Relaxed surfaces of FeSi (Pm-3m)

Miller indices refer to the conventional cell with roughly a = 2.8 Å. A slab's termination, or an adsorbate's site, needn't be the most stable one. Unless it was free, the lattice is the bulk crystal's, which may come from another functional.

A (110) slab (8 Fe and 8 Si atoms), relaxed in r2SCAN:
16
Lattice="2.7269 0 0 0 3.8564 0 0 0 27.6374" pbc="T T F"
Si 1.363 0 7.002
Fe 0 1.928 7.136
Si 1.363 1.928 8.977
Fe 0 0 9.054
Si 1.363 0 10.924
Fe 0 1.928 10.955
Fe 0 0 12.865
Si 1.363 1.928 12.853
Si 1.363 0 14.785
Fe 0 1.928 14.772
Fe 0 0 16.682
Si 1.363 1.928 16.714
Fe 0 1.928 18.583
Si 1.363 0 18.66
Fe 0 0 20.501
Si 1.363 1.928 20.636

A (211) slab (28 Fe and 28 Si atoms), relaxed in r2SCAN:
56
Lattice="4.7231 0 0 0 7.7128 0 0 0 29.7254" pbc="T T F"
Si 2.296 0 7.119
Fe 4.688 0 7.234
Si 0.777 1.948 8.13
Si 0.777 5.765 8.13
Fe 3.132 1.885 8.266
Fe 3.132 5.828 8.266
Si 3.937 3.856 9.159
Si 3.907 0 9.335
Fe 1.558 3.856 9.301
Fe 1.538 0 9.398
Si 2.345 1.937 10.398
Si 2.345 5.776 10.398
Fe 4.706 1.94 10.456
Fe 4.706 5.772 10.456
Si 0.763 0 11.54
Si 0.781 3.856 11.486
Fe 3.133 0 11.568
Fe 3.137 3.856 11.554
Si 3.925 1.935 12.634
Si 3.925 5.778 12.634
Fe 1.563 1.932 12.66
Fe 1.563 5.781 12.66
Si 2.357 3.856 13.745
Si 2.354 0 13.753
Fe 4.717 0 13.763
Fe 4.719 3.856 13.76
Si 0.787 1.931 14.863
Fe 3.149 1.93 14.863
Si 0.787 5.782 14.863
Fe 3.149 5.783 14.863
Fe 1.581 0 15.962
Si 3.944 0 15.973
Fe 1.578 3.856 15.965
Si 3.941 3.856 15.981
Fe 0.011 1.932 17.065
Si 2.372 1.935 17.091
Fe 0.011 5.781 17.065
Si 2.372 5.778 17.091
Si 0.811 0 18.186
Fe 3.165 0 18.157
Si 0.793 3.856 18.239
Fe 3.161 3.856 18.171
Fe 1.591 1.94 19.269
Si 3.953 1.937 19.328
Fe 1.591 5.772 19.269
Si 3.953 5.776 19.328
Fe 0.036 0 20.327
Si 2.39 0 20.39
Fe 0.016 3.856 20.425
Si 2.36 3.856 20.567
Fe 3.165 1.885 21.459
Fe 3.165 5.828 21.459
Si 0.798 1.948 21.595
Si 0.798 5.765 21.595
Fe 1.609 0 22.492
Si 4.002 0 22.606

A (221) slab (30 Fe and 30 Si atoms), relaxed in r2SCAN:
60
Lattice="6.0975 0 0 -2.439 7.317 0 0 0 27.7744" pbc="T T F"
Fe 0.165 0.048 7.245
Si 0.605 2.279 7.539
Si -0.593 5.851 7.537
Fe 2.458 0.825 8.074
Fe 1.254 4.479 8.059
Si 3.105 3.051 8.39
Si 1.881 6.745 8.35
Fe 4.873 1.646 8.941
Fe 3.648 5.265 8.927
Si -0.622 3.859 9.218
Si 0.635 0.214 9.378
Fe 1.221 2.45 9.849
Fe 0.014 6.09 9.841
Si 3.053 1.019 10.251
Si 1.827 4.671 10.257
Fe 3.658 3.255 10.748
Fe 2.442 6.907 10.75
Si -0.612 1.839 11.142
Si -1.825 5.479 11.136
Fe 1.227 0.406 11.64
Fe 0.004 4.068 11.636
Si 1.835 2.648 12.072
Si 0.613 6.298 12.072
Fe 3.661 1.219 12.541
Fe 2.444 4.881 12.547
Si 4.272 3.457 12.974
Si 3.051 7.114 12.979
Fe 0.002 2.031 13.433
Fe -1.218 5.694 13.436
Si 1.829 0.61 13.887
Si 0.61 4.268 13.887
Fe 2.438 2.843 14.339
Fe 1.218 6.506 14.342
Si 4.266 1.422 14.795
Si 3.045 5.08 14.801
Fe 6.095 0.001 15.234
Fe 4.873 3.655 15.227
Si 0.606 2.238 15.702
Si -0.616 5.889 15.702
Fe 2.432 0.813 16.135
Fe 1.216 4.468 16.139
Si 3.045 3.058 16.639
Si 1.832 6.698 16.632
Fe 4.875 1.629 17.024
Fe 3.659 5.282 17.026
Si 0.606 0.2 17.523
Si -0.608 3.865 17.518
Fe 1.206 2.446 17.933
Fe -0.002 6.086 17.925
Si 3.023 1.006 18.396
Si 1.842 4.678 18.556
Fe 3.669 3.272 18.847
Fe 2.444 6.891 18.834
Si 5.436 1.791 19.424
Si 4.212 5.486 19.385
Fe 1.2 0.395 19.7
Fe -0.034 4.058 19.716
Si 1.812 2.685 20.238
Si 0.615 6.258 20.235
Fe 3.493 1.172 20.529
